Relaxed surfaces of Re5InY3 (P63/mmc)

Miller indices refer to the conventional cell with roughly a = 5.4 Å, c = 27.5 Å. A slab's termination, or an adsorbate's site, needn't be the most stable one. Unless it was free, the lattice is the bulk crystal's, which may come from another functional.

A (0001) slab (4 In, 20 Re and 12 Y atoms), relaxed in r2SCAN with the first 24 atoms held:
36
Lattice="5.3699 0 0 -2.685 4.6505 0 0 0 42.4177" pbc="T T F"
In 0 0 12.375
Y 2.685 1.55 13.017
Re 0 1.591 14.73
Re -1.307 3.855 14.73
Re 1.307 3.855 14.73
Y 2.685 1.55 16.363
Re 0 0 16.953
Y 0 3.1 17.542
Re 1.378 0.795 19.175
Re 3.992 0.795 19.175
Re 2.685 3.06 19.175
Y 0 3.1 20.888
In 0 0 21.53
Y 2.685 1.55 22.211
Re 0 1.615 23.892
Re -1.286 3.843 23.892
Re 1.286 3.843 23.892
Y 2.685 1.55 25.574
In 0 0 26.255
Y 0 3.1 26.897
Re 1.378 0.795 28.609
Re 3.992 0.795 28.609
Re 2.685 3.06 28.609
Y 0 3.1 30.243
In 0 0 7.593
Y 0 3.1 8.327
Re 1.373 0.793 10.011
Re 3.997 0.793 10.011
Re 2.685 3.065 10.011
Y 0 3.1 11.709
Re 0 0 30.804
Y 2.685 1.55 31.411
Re 0 1.563 33.05
Re -1.331 3.869 33.05
Re 1.331 3.869 33.05
Y 2.685 1.55 34.657

A (0001) slab (4 In, 20 Re and 12 Y atoms), relaxed in r2SCAN with the first 24 atoms held:
36
Lattice="5.3699 0 0 -2.685 4.6505 0 0 0 42.3779" pbc="T T F"
Y 2.685 1.55 12.336
Re 0 1.591 14.048
Re -1.307 3.855 14.048
Re 1.307 3.855 14.048
Y 2.685 1.55 15.682
Re 0 0 16.271
Y 0 3.1 16.86
Re 1.378 0.795 18.494
Re 3.992 0.795 18.494
Re 2.685 3.06 18.494
Y 0 3.1 20.206
In 0 0 20.848
Y 2.685 1.55 21.53
Re 0 1.615 23.211
Re -1.286 3.843 23.211
Re 1.286 3.843 23.211
Y 2.685 1.55 24.892
In 0 0 25.574
Y 0 3.1 26.215
Re 1.378 0.795 27.928
Re 3.992 0.795 27.928
Re 2.685 3.06 27.928
Y 0 3.1 29.561
Re 0 0 30.151
Y 0 3.1 7.765
Re 1.371 0.792 9.332
Re 3.999 0.792 9.332
Re 2.685 3.067 9.332
Y 0 3.1 11.019
In 0 0 11.691
Y 2.685 1.55 30.726
Re 0 1.597 32.334
Re -1.302 3.852 32.334
Re 1.302 3.852 32.334
Y 2.685 1.55 34.1
In 0 0 34.704
